Relaxed crystal structures

Pa3B2C4 (Immm), relaxed in r2SCAN:
{"group": "Immm", "cell": {"a": 3.461, "b": 6.229, "c": 10.738}, "sites": [["Pa", "2a", 0, 0, 0], ["Pa", "4j", 0.5, 0, 0.3063], ["B", "4h", 0, 0.1441, 0.5], ["C", "8l", 0, 0.2673, 0.3732]]}

Ir4Cu (I4/m), relaxed in r2SCAN:
{"group": "I4/m", "cell": {"a": 6.005, "c": 3.813}, "sites": [["Ir", "8h", 0.1983, 0.3965, 0], ["Cu", "2a", 0, 0, 0]]}

Ir4Cu (R-3m), relaxed in r2SCAN:
{"group": "R-3m", "cell": {"a": 2.706, "c": 32.559}, "sites": [["Cu", "3a", 0, 0, 0], ["Ir", "6c", 0, 0, 0.2008], ["Ir", "6c", 0, 0, 0.3983]]}

Pd5Au2 (C2/c), relaxed in r2SCAN:
{"group": "C2/c", "cell": {"a": 12.546, "b": 4.836, "c": 7.269, "beta": 91.92}, "sites": [["Pd", "4e", 0, 0.1649, 0.25], ["Pd", "8f", 0.1453, 0.166, 0.9648], ["Pd", "8f", 0.2149, 0.3322, 0.3195], ["Au", "8f", 0.0731, 0.3318, 0.6061]]}

Pd5Au2 (C2/m), relaxed in r2SCAN:
{"group": "C2/m", "cell": {"a": 8.903, "b": 3.957, "c": 6.292, "beta": 98.05}, "sites": [["Pd", "2a", 0, 0, 0], ["Pd", "4i", 0.2861, 0, 0.8578], ["Au", "4i", 0.5726, 0, 0.7161], ["Pd", "4i", 0.8564, 0, 0.5727]]}

Y3C2 (C2/m), relaxed in r2SCAN:
{"group": "C2/m", "cell": {"a": 6.324, "b": 10.921, "c": 6.317, "beta": 109.8}, "sites": [["Y", "4i", 0.2754, 0, 0.2644], ["Y", "8j", 0.2486, 0.3429, 0.2765], ["C", "2b", 0, 0.5, 0], ["C", "2c", 0, 0, 0.5], ["C", "4h", 0, 0.6663, 0.5]]}

Y3Rh2Cu (P4/mmm), relaxed in r2SCAN:
{"group": "P4/mmm", "cell": {"a": 3.414, "c": 10.444}, "sites": [["Cu", "1a", 0, 0, 0], ["Rh", "2g", 0, 0, 0.3343], ["Y", "2h", 0.5, 0.5, 0.1715], ["Y", "1d", 0.5, 0.5, 0.5]]}
